Relaxed surfaces of P7O9H3 (P1)

Miller indices refer to the conventional cell with roughly a = 5.7 Å, b = 12.9 Å, c = 10.9 Å, alpha = 74.4°, beta = 104.7°, gamma = 90.0°. A slab's termination, or an adsorbate's site, needn't be the most stable one. Unless it was free, the lattice is the bulk crystal's, which may come from another functional.

A (001) slab (12 H, 36 O and 28 P atoms), relaxed in r2SCAN with the first 38 atoms held:
76
Lattice="5.7465 0 0 -0.0045 12.8597 0 0 0 31.21" pbc="T T F"
O 4.435 8.837 11.648
O 4.408 0.214 11.714
O 4.392 4.496 11.656
H 3.471 0.611 11.813
H 3.454 4.893 11.753
H 3.498 9.231 11.757
O 2.094 5.461 11.934
O 2.113 1.184 12.011
O 2.14 9.786 11.998
O 0.293 2.847 12.321
O 0.303 7.147 12.288
O 0.32 11.44 12.358
P 5.008 3.897 12.919
P 5.028 8.196 12.903
P 1.23 1.764 13.027
P 1.229 6.039 12.968
P 1.253 10.333 13.028
P 5.024 12.469 12.973
O 0.193 5.007 13.587
O 0.222 9.275 13.61
O 0.203 0.723 13.651
O 4.136 7.625 13.916
O 4.138 3.338 13.959
O 4.159 11.888 14.005
H 2.785 7.053 14.118
H 2.77 2.794 14.173
O 1.85 6.651 14.223
H 2.792 11.321 14.209
O 1.83 2.406 14.278
O 1.853 10.928 14.303
P 4.135 5.591 16.907
P 4.819 9.542 16.981
P 0.932 8.488 17.459
P 4.158 3.5 17.552
P 0.261 4.675 17.576
P 0.625 10.54 18.161
P 4.415 5.104 19.02
P 5.211 8.899 19.034
P 1.623 7.397 6.886
P 2.8 11.149 6.938
P 3.843 -0.001 7.835
P 3.206 7.095 8.37
P 1.357 5.923 8.484
P 4.192 10.838 8.599
P 1.327 8.062 8.948
P 2.265 11.818 8.951
O 1.721 1.7 21.741
H 0.782 2.095 21.845
O 1.711 5.971 21.785
O 1.703 10.245 21.754
H 0.761 10.636 21.844
H 0.774 6.369 21.891
O 5.169 2.658 22.037
O 5.146 11.202 22.033
O 5.166 6.935 22.098
O 3.355 0.027 22.377
O 3.364 4.323 22.417
O 3.343 8.594 22.421
P 2.331 1.074 22.994
P 2.329 5.354 23.038
P 2.312 9.645 23.02
P 4.299 3.214 23.08
P 4.28 7.506 23.117
P 4.28 11.784 23.064
O 3.271 2.164 23.683
O 3.254 6.458 23.728
O 3.247 10.753 23.689
O 1.454 0.504 24.022
O 1.464 4.772 24.069
O 1.437 9.088 24.056
H 0.11 4.209 24.246
H 0.093 12.8 24.208
O 4.916 3.812 24.343
H 0.074 8.529 24.266
O 4.901 12.404 24.314
O 4.883 8.135 24.373

A (001) slab (12 H, 36 O and 28 P atoms), relaxed in r2SCAN with the first 38 atoms held:
76
Lattice="5.7465 0 0 -0.0045 12.8597 0 0 0 31.1131" pbc="T T F"
P 1.126 8.459 12.079
P 1.81 12.41 12.153
P 3.669 11.356 12.631
P 1.148 6.367 12.724
P 2.998 7.543 12.748
P 3.367 0.548 13.333
P 1.406 7.972 14.192
P 2.202 11.767 14.206
O 4.392 4.496 16.915
O 4.435 8.837 16.907
O 4.408 0.214 16.973
H 3.454 4.893 17.012
H 3.498 9.231 17.016
H 3.471 0.611 17.072
O 2.094 5.461 17.193
O 2.113 1.184 17.27
O 2.14 9.786 17.257
O 0.303 7.147 17.547
O 0.293 2.847 17.58
O 0.32 11.44 17.617
P 5.008 3.897 18.178
P 1.229 6.039 18.227
P 5.028 8.196 18.162
P 5.024 12.469 18.232
P 1.23 1.764 18.287
P 1.253 10.333 18.287
O 0.193 5.007 18.846
O 0.203 0.723 18.91
O 0.222 9.275 18.869
O 4.138 3.338 19.218
O 4.136 7.625 19.175
O 4.159 11.888 19.264
H 2.77 2.794 19.432
H 2.785 7.053 19.377
O 1.83 2.406 19.537
O 1.85 6.651 19.482
H 2.792 11.321 19.468
O 1.853 10.928 19.562
O 1.378 7.35 6.846
O 1.42 11.696 6.811
O 1.401 3.089 6.9
H 0.44 7.747 6.943
H 0.481 12.089 6.918
H 0.465 3.488 7.009
O 4.828 8.315 7.119
O 4.867 12.646 7.134
O 4.858 4.057 7.2
O 3.068 1.451 7.521
O 3.033 5.712 7.515
O 3.036 10.005 7.451
P 2.027 2.473 8.149
P 1.998 6.759 8.111
P 3.962 8.904 8.145
P 2.017 11.059 8.064
P 3.999 0.333 8.177
P 3.972 4.629 8.218
O 2.949 3.581 8.836
O 2.926 7.877 8.773
O 2.961 12.138 8.763
O 1.127 10.491 9.082
O 1.166 1.881 9.179
O 1.132 6.2 9.154
H 5.518 9.926 9.287
H 5.552 1.31 9.361
H 5.51 5.656 9.369
O 4.581 9.529 9.394
O 4.612 0.915 9.451
O 4.57 5.268 9.472
P 4.123 5.664 22.191
P 4.914 9.504 22.321
P 1.085 8.476 22.559
P 4.158 3.563 22.802
P 0.263 4.736 22.8
P 0.837 10.514 23.318
P 4.454 5.143 24.289
P 5.562 8.846 24.304
